Relaxed surfaces of IGa16As15 (P3m1)

Miller indices refer to the conventional cell with roughly a = 8.1 Å, c = 13.3 Å. A slab's termination, or an adsorbate's site, needn't be the most stable one. Unless it was free, the lattice is the bulk crystal's, which may come from another functional.

A (10-10) slab (30 As, 32 Ga and 2 I atoms), relaxed in r2SCAN with the first 32 atoms held:
64
Lattice="8.0604 0 0 0 13.3277 0 0 0 26.0153" pbc="T T F"
Ga 2.016 6.696 10.729
Ga 6.045 6.696 10.729
As 2.01 9.156 10.732
As 6.051 9.156 10.732
Ga 2.002 13.268 10.737
Ga 6.058 13.268 10.737
As 1.929 2.397 10.779
As 6.131 2.397 10.779
Ga 4.03 3.567 11.123
Ga 0 3.377 11.893
As 0 5.842 11.893
As 4.03 5.868 11.879
Ga 0 9.973 11.893
Ga 4.03 9.957 11.895
As 0 12.431 11.893
As 4.03 12.432 11.874
As 0 2.397 14.121
I 4.03 2.42 14.22
Ga 4.03 6.608 14.22
Ga 0 6.696 14.22
As 4.03 9.109 14.22
As 0 9.156 14.213
Ga 4.03 13.134 14.22
Ga 0 13.268 14.204
As 2.003 5.868 15.39
As 6.057 5.868 15.39
Ga 2.017 9.957 15.382
Ga 6.043 9.957 15.382
As 1.999 12.432 15.393
As 6.062 12.432 15.393
Ga 1.349 3.567 15.768
Ga 6.712 3.567 15.768
Ga 0 12.75 6.519
I 0 2.653 6.931
As 4.03 2.424 7.095
As 4.03 9.268 7.087
As 0 9.259 7.151
Ga 0 7.014 7.82
Ga 4.03 7.034 7.782
Ga 4.03 0.124 7.902
As 2.031 5.769 8.399
As 6.029 5.769 8.399
Ga 2.05 9.969 8.394
Ga 6.011 9.969 8.394
As 1.907 12.466 8.398
As 6.153 12.466 8.398
Ga 2.201 3.253 8.472
Ga 5.859 3.253 8.472
As 2.015 9.123 17.719
As 6.045 9.123 17.719
As 2.037 2.4 17.834
As 6.024 2.4 17.834
Ga 1.984 6.596 17.788
Ga 6.076 6.596 17.788
Ga 2.025 13.21 17.769
Ga 6.036 13.21 17.769
Ga 0 3.783 18.098
Ga 4.03 3.677 18.275
Ga 0 10.363 18.316
Ga 4.03 10.357 18.322
As 4.03 5.93 18.994
As 0 12.595 19.043
As 0 5.961 19.099
As 4.03 12.584 19.059

A (11-20) slab (45 As, 48 Ga and 3 I atoms), relaxed in r2SCAN:
96
Lattice="13.3277 0 0 0 13.961 0 0 0 26.5421" pbc="T T F"
As 5.845 8 7.086
As 12.497 7.999 7.111
As 2.421 10.52 7.117
As 9.188 10.543 7.122
Ga 10.248 8.494 7.751
Ga 6.954 10.005 7.766
Ga 0.138 10.079 7.828
Ga 3.631 8.558 7.864
Ga 12.764 0.392 8.593
I 2.619 0.195 9.037
As 9.211 0.036 9.104
As 12.507 4.517 9.066
As 5.867 4.555 9.072
As 2.342 6.882 9.132
Ga 6.573 6.916 9.187
Ga 13.129 6.888 9.22
Ga 3.289 11.384 9.198
As 5.77 11.576 9.248
Ga 9.959 11.625 9.215
As 12.446 11.741 9.249
As 9.082 6.957 9.259
Ga 3.625 4.936 9.73
Ga 10.261 4.888 9.715
Ga 6.964 13.641 9.714
Ga 3.477 8.461 10.664
Ga 10.004 1.073 11.203
As 12.478 1.113 11.162
As 2.373 3.47 11.229
Ga 13.123 3.47 11.194
Ga 6.637 3.577 11.165
As 5.806 8.131 11.228
As 12.404 8.162 11.233
Ga 13.189 10.527 11.244
As 5.844 1.202 11.264
As 9.106 3.417 11.257
Ga 9.906 8.146 11.299
Ga 6.656 10.441 11.298
As 2.377 10.533 11.305
As 9.123 10.472 11.263
Ga 3.39 1.234 11.399
Ga 6.693 0.023 13.271
As 9.154 0.012 13.271
Ga 13.182 0.089 13.271
Ga 3.37 4.348 13.271
As 5.805 4.594 13.271
Ga 9.915 4.597 13.271
As 12.405 4.597 13.271
As 9.058 6.925 13.271
I 2.435 6.993 13.271
Ga 6.544 6.957 13.271
Ga 12.917 6.965 13.271
Ga 3.348 11.649 13.271
Ga 9.94 11.635 13.271
As 5.811 11.656 13.271
As 12.423 11.677 13.271
As 2.404 13.946 13.271
Ga 3.39 1.234 15.143
Ga 9.906 8.146 15.243
Ga 6.656 10.441 15.244
As 2.377 10.533 15.238
Ga 10.004 1.073 15.34
As 5.844 1.202 15.278
As 9.106 3.417 15.285
As 2.373 3.47 15.313
Ga 13.123 3.47 15.348
As 5.806 8.131 15.314
As 12.404 8.162 15.309
As 9.123 10.472 15.279
Ga 13.189 10.527 15.298
As 12.478 1.113 15.38
Ga 6.637 3.577 15.377
Ga 3.477 8.461 15.878
Ga 3.625 4.936 16.812
Ga 10.261 4.888 16.827
Ga 6.964 13.641 16.829
Ga 13.129 6.888 17.322
As 9.082 6.957 17.283
Ga 3.289 11.384 17.344
As 5.77 11.576 17.294
Ga 9.959 11.625 17.327
As 12.446 11.741 17.293
As 9.211 0.036 17.438
As 2.342 6.882 17.41
Ga 6.573 6.916 17.356
I 2.619 0.195 17.505
As 12.507 4.517 17.476
As 5.867 4.555 17.47
Ga 12.764 0.392 17.95
Ga 3.631 8.558 18.678
Ga 0.138 10.079 18.714
Ga 10.248 8.494 18.791
Ga 6.954 10.005 18.777
As 12.497 7.999 19.432
As 2.421 10.52 19.425
As 9.188 10.543 19.42
As 5.845 8 19.456

A (0001) slab (15 As, 16 Ga and 1 I atoms), relaxed in r2SCAN with the first 16 atoms held:
32
Lattice="8.0604 0 0 -4.0302 6.9805 0 0 0 25.1515" pbc="T T F"
As 0 2.34 10.611
As 4.03 2.327 10.585
As -2.003 5.81 10.611
As 2.003 5.81 10.611
Ga 0 0 11.351
Ga 4.03 -0.001 11.439
Ga -2.015 3.491 11.439
Ga 2.015 3.491 11.439
As 0 0 13.852
As 4.03 0.006 13.899
As 2.02 3.487 13.899
As 6.04 3.487 13.899
Ga 0 2.325 14.7
Ga 4.03 2.327 14.716
Ga -2.017 5.818 14.7
Ga 2.017 5.818 14.7
As 4.032 0.045 7.09
As 2.058 3.466 7.099
As 6.007 3.467 7.09
I -4.027 6.979 7.158
Ga 4.036 2.324 8.077
Ga -0.001 2.668 8.095
Ga -1.716 5.644 8.095
Ga 1.719 5.647 8.095
As 0.173 2.423 17.254
As 3.862 2.424 17.261
As 2.018 5.619 17.254
As -2.016 5.818 17.293
Ga 4.138 0.058 17.387
Ga 7.954 0.062 17.396
Ga 6.049 3.368 17.387
Ga 2.014 3.491 18.964

A (01-11) slab (30 As, 32 Ga and 2 I atoms), relaxed in r2SCAN with the first 24 atoms held:
64
Lattice="8.0604 0 0 -4.0302 15.0451 0 0 0 26.6558" pbc="T T F"
As 0 7.334 11.618
As 4.03 7.351 11.594
As -1.999 14.796 11.661
As 1.999 14.796 11.661
Ga 4.03 4.962 11.992
As 0 11.347 12.136
As 1.929 3.766 12.23
As 6.131 3.766 12.23
As 4.03 11.308 12.163
Ga 0 5.15 12.762
Ga -2.017 12.598 12.8
Ga 2.017 12.598 12.8
Ga 2.002 1.57 13.332
Ga 6.058 1.57 13.332
Ga 4.03 9.093 13.324
Ga 0 9.171 13.283
As 0 1.365 14.745
As 4.03 1.357 14.727
As -2.003 8.98 14.704
As 2.003 8.98 14.704
As 0 5.316 15.19
As -2.02 12.97 15.236
As 2.02 12.97 15.236
I 4.03 5.382 15.267
Ga 1.956 12.925 8.406
Ga -0.007 5.638 8.496
As 2.279 5.697 8.503
As 5.769 5.675 8.515
As -0.314 13.148 8.515
As 4.266 13.051 8.465
I 0.004 2.084 8.842
As -1.996 9.65 8.833
As 4.032 2.086 8.893
As 2.002 9.741 8.869
Ga 4.077 10.795 9.704
Ga -0.053 10.875 9.698
Ga 2.277 3.532 9.756
Ga 5.792 3.518 9.758
Ga -2.014 7.633 10.165
Ga 2.013 7.656 10.154
Ga -0.008 15 10.168
Ga 4.034 14.563 10.342
Ga 1.754 6.881 15.937
Ga -0.004 14.196 15.926
Ga 4.037 14.199 15.905
Ga -1.747 6.891 15.967
Ga -1.977 10.783 16.415
Ga 1.951 10.796 16.437
Ga -0.066 3.143 16.457
Ga 4.082 2.845 16.645
As 4.019 10.675 17.806
As 1.98 3.106 17.885
As -0.017 10.737 17.937
As 6.075 3.105 18.02
Ga 4.113 8.348 18.223
Ga 6.018 0.726 18.301
Ga 2.08 0.75 18.328
Ga -0.065 8.403 18.277
As 6.066 6.896 18.415
As 2.028 7.041 18.37
As 0.003 14.371 18.426
As 4.074 14.471 18.383
Ga 3.194 4.846 19.563
Ga -2.828 12.273 19.59
